Relaxed point defects in La2Mn2O3Se2 (I4/mmm)

Each is one defect in a periodic cell, named by the atoms that it adds and removes. Nearby atoms may have rearranged, and its site needn't be the most stable one. Unless it was free, the lattice is the bulk crystal's, which may come from another functional.

One interstitial H atom (HLa8Mn8O12Se8, net moment 1 μB), relaxed in r2SCAN with the lattice free:
37
Lattice="0.0001 -8.1932 0.0003 -8.3087 4.0967 -0.0064 -14.5475 14.3386 -9.5056" pbc="T T T"
Mn -14.547 8.211 -9.374
O -14.541 6.103 -9.279
O -14.542 10.318 -9.277
Mn -14.572 12.307 -9.267
Se -16.948 12.306 -7.656
H -14.543 12.307 -7.678
Se -12.143 4.115 -7.638
Se -16.643 8.211 -7.642
Se -12.442 8.21 -7.633
La -14.518 6.164 -5.982
La -14.521 10.257 -5.98
La -10.401 2.065 -5.885
La -10.397 6.162 -5.884
O -8.284 2.062 -4.784
O -14.522 4.114 -4.795
O -8.283 6.165 -4.777
O -14.521 8.21 -4.766
O -12.484 2.068 -4.697
O -10.392 4.113 -4.672
O -12.48 6.159 -4.699
O -10.408 8.21 -4.673
La -8.288 0.021 -3.562
La -8.285 4.109 -3.558
La -12.478 4.114 -3.486
La -12.482 8.209 -3.481
Se -6.337 -2.028 -1.863
Se -10.281 2.065 -1.863
Se -6.322 2.062 -1.874
Se -10.271 6.162 -1.86
O -4.161 -4.082 -0.3
O -4.159 0.019 -0.295
Mn -4.202 -2.031 -0.106
Mn -4.101 2.065 -0.103
Mn -6.223 -4.118 -0.013
Mn -2.088 -4.055 -0.013
Mn -2.088 -0.008 -0.013
Mn -6.224 0.055 -0.013

One O vacancy (La18Mn18O26Se18), relaxed in r2SCAN:
80
Lattice="0 -12.3291 0 -12.3291 0 0 18.4936 18.4936 -9.577" pbc="T T T"
Se 4.122 4.122 -7.696
Se 8.207 4.122 -7.696
Se 12.329 4.109 -7.682
Se 4.122 8.207 -7.696
Se 8.207 8.207 -7.696
Se 12.329 8.221 -7.682
Se 4.108 12.329 -7.682
Se 8.221 12.329 -7.682
Se 12.329 12.329 -7.683
La 2.049 2.049 -5.991
La 10.28 2.049 -5.991
La 6.165 2.054 -6.004
La 2.054 6.165 -6.004
La 6.165 6.165 -6.039
La 10.275 6.165 -6.004
La 2.049 10.28 -5.991
La 6.165 10.275 -6.004
La 10.28 10.28 -5.991
O 0 -2.054 -4.778
O 4.109 -2.055 -4.789
O 8.22 -2.055 -4.789
O -2.054 0 -4.778
O 2.054 0 -4.778
O 6.165 0 -4.788
O 0 2.054 -4.778
O 4.109 2.055 -4.789
O 8.22 2.055 -4.789
O -2.055 4.11 -4.788
O 2.055 4.11 -4.788
O 6.165 4.11 -4.799
O 0 6.165 -4.788
O 4.11 6.165 -4.799
O 8.219 6.165 -4.799
O -2.055 8.22 -4.788
O 2.055 8.22 -4.788
O 6.165 8.219 -4.799
La -4.115 -4.115 -3.586
La 0 -4.111 -3.573
La 4.115 -4.115 -3.586
La -4.111 0 -3.573
La 4.111 0 -3.573
La -4.115 4.115 -3.586
La 0 4.111 -3.573
La 4.115 4.115 -3.586
La 0 0 -3.538
Se -6.165 -6.165 -1.894
Se -2.056 -6.165 -1.895
Se 2.056 -6.165 -1.895
Se -6.165 -2.056 -1.895
Se -2.043 -2.043 -1.881
Se 2.043 -2.043 -1.881
Se -2.043 2.043 -1.881
Se 2.043 2.043 -1.881
Se -6.165 2.056 -1.895
Mn -8.223 -10.279 0
Mn -4.106 -10.279 0
Mn 0 -10.313 0
Mn -10.279 -8.223 0
O -8.223 -8.223 0
Mn -6.165 -8.222 0
O -4.106 -8.223 0
Mn -2.05 -8.223 0
O 0 -8.227 0
Mn -8.222 -6.165 0
Mn -4.107 -6.165 0
Mn 0 -6.165 0
Mn -10.279 -4.106 0
O -8.223 -4.106 0
Mn -6.165 -4.107 0
O -4.106 -4.106 0
Mn -2.05 -4.106 0
O 0 -4.102 0
Mn -8.223 -2.05 0
Mn -4.106 -2.05 0
Mn 0 -2.016 0
Mn -10.315 0 0
O -8.227 0 0
Mn -6.165 0 0
O -4.102 0 0
Mn -2.015 0 0
